Relaxed structures from a DFT study of an O vacancy holding one H in amorphous InGaZnO4 (cooled at 270 K/ps)

They can include metastable forms and reference structures, such as a clean host or a free molecule. Learned potentials proposed many of the starting structures, and made any amorphous part.

A periodic cell (Ga24HIn24O95Zn24, charge +1), relaxed in HSE06:
168
Lattice="12.9055 0 0 0 12.9055 0 0 0 12.9055" pbc="T T T"
O 10.705 0.606 0.045
O 0.737 0.935 0.149
Zn 11.981 2.138 0.226
O 6.005 9.659 0.201
In 10.096 7.627 0.28
O 2.873 9.742 0.335
Ga 4.119 2.904 0.471
Zn 1.4 11.232 0.59
O 10.774 5.658 0.748
In 0.144 6.722 0.762
Zn 11.119 11.807 0.827
O 5.595 12.408 0.867
In 3.309 6.269 0.97
O 8.15 3.804 1.071
O 12.554 10.684 1.058
O 1.139 4.935 1.234
O 8.441 8.611 1.216
O 9.187 11.405 1.165
In 9.246 0.908 1.555
O 10.669 2.604 1.746
O 5.521 2.89 1.697
Ga 1.548 1.123 1.838
Zn 9.851 4.345 1.768
O 11.61 7.838 1.879
O 3.066 2.258 1.988
O 4.579 7.75 1.983
Ga 3.14 9.015 2.023
O 1.856 7.626 2.053
In 6.421 8.776 2.099
O 2.035 12.316 2.119
Ga 6.892 3.91 2.341
Zn 12.22 9.58 2.552
Zn 6.457 12.12 2.646
Zn 9.036 10.107 2.684
O 3.543 5.244 2.78
O 7.761 0.656 2.907
O 0.612 2.303 2.887
In 1.915 3.969 2.897
O 6.631 5.608 2.94
O 11.008 0.197 3.026
O 3.925 10.142 3.145
O 7.14 10.364 3.246
In 4.786 2.002 3.387
Zn 10.852 6.717 3.368
O 9.462 5.279 3.452
In 11.564 2.17 3.573
In 4.794 6.56 3.785
In 3.095 11.832 3.824
O 9.259 7.842 3.916
O 0.664 9.239 3.87
O 10.673 10.278 3.851
O 4.988 12.9 3.87
O 6.858 2.969 4.003
Ga 7.983 6.426 3.981
In 1.406 7.288 4.09
O 6.537 7.806 4.053
Ga 11.05 12.002 4.456
O 11.552 3.995 4.591
Ga 7.812 1.38 4.681
O 9.552 2.115 4.685
O 1.581 5.068 4.73
O 12.38 6.699 4.664
O 2.461 0.646 4.803
O 3.23 7.851 4.923
O 4.233 3.076 5.043
O 12.848 11.868 5.032
In 9.56 4.135 5.287
Ga 12.742 5.047 5.435
In 6.841 9.338 5.375
Ga 0.555 10.166 5.398
In 10.252 8.815 5.459
O 7.389 12.643 5.542
O 4.839 5.685 5.601
Ga 0.936 0.322 5.728
O 7.932 5.43 5.665
O 2.297 10.656 5.734
Zn 5.506 12.273 5.694
O 12.669 1.753 5.846
In 6.147 3.986 5.792
O 5.133 10.377 5.844
Ga 3.595 9.358 5.924
Zn 3.107 4.788 6.011
O 8.63 9.943 6.07
O 10.406 12.604 6.083
Zn 3.377 1.799 6.178
Zn 10.697 1.579 6.357
O 7.04 2.17 6.45
O 12.14 9.417 6.477
O 10.269 7.116 6.671
In 8.686 11.808 6.967
O 9.995 3.157 7.122
O 6.71 7.921 7.123
O 2.419 3.229 7.205
O 12.882 4.432 7.174
O 4.593 0.499 7.257
Ga 0.644 2.611 7.345
Zn 8.485 6.547 7.306
O 1.642 0.68 7.421
In 5.154 6.545 7.587
O 5.596 4.517 7.705
Ga 6.34 1.206 7.813
O 3.121 6.046 7.794
Zn 11.629 7.691 7.812
O 3.727 8.751 7.754
Zn 11.678 10.472 8.022
Ga 3.098 0.121 8.396
O 9.874 10.948 8.424
O 7.387 12.699 8.401
Zn 2.217 7.595 8.482
O 0.342 6.991 8.562
O 12.387 2.091 8.698
Zn 2.997 4.363 8.79
O 8.234 5.016 8.772
O 0.04 11.739 8.831
Ga 0.056 5.189 8.875
O 6.176 10.244 8.857
In 9.881 3.771 9
O 8.638 7.637 9.015
Ga 7.036 8.547 8.971
Ga 4.328 9.967 9.021
O 3.051 11.298 8.977
Ga 12.163 0.416 9.157
Zn 6.451 3.961 9.27
O 6.029 2.026 9.405
O 11.497 8.948 9.415
O 11.273 5.187 9.569
O 6.057 7.012 9.622
O 1.394 4.561 9.904
Ga 6.9 11.692 9.868
O 3.019 1.125 9.962
O 4.309 4.021 10.107
O 1.753 8.757 10.103
O 10.78 0.103 10.243
Ga 7.833 6.182 10.215
Zn 9.982 8.068 10.32
In 1.416 10.84 10.257
Ga 4.47 2.233 10.424
Zn 12.896 7.953 10.436
In 10.221 11.002 10.422
O 4.335 9.56 10.843
O 9.595 3.184 10.988
O 7.329 8.864 10.958
O 8.307 11.58 11.039
O 6.879 4.762 11.116
O 5.659 12.29 11.081
Zn 9.649 1.196 11.398
Zn 5.003 5.348 11.382
O 9.279 6.499 11.409
H 0.122 10.77 11.459
Ga 5.695 8.451 11.596
In 10.957 5.019 11.656
Zn 2.834 8.26 11.697
Ga 2.12 0.898 11.753
O 10.035 9.444 11.819
O 11.963 7.125 11.878
O 2.521 12.021 11.911
In 1.549 4.377 11.994
O 5.153 1.953 12.112
O 2.648 2.563 12.126
Zn 7.871 3.4 12.134
O 12.468 3.66 12.071
O 4.568 7.127 12.1
O 1.834 6.656 12.309
Ga 6.317 0.554 12.439
O 7.974 1.332 12.515
In 4.455 11.111 12.505
In 8.135 10.153 12.604
O 3.847 4.622 12.812
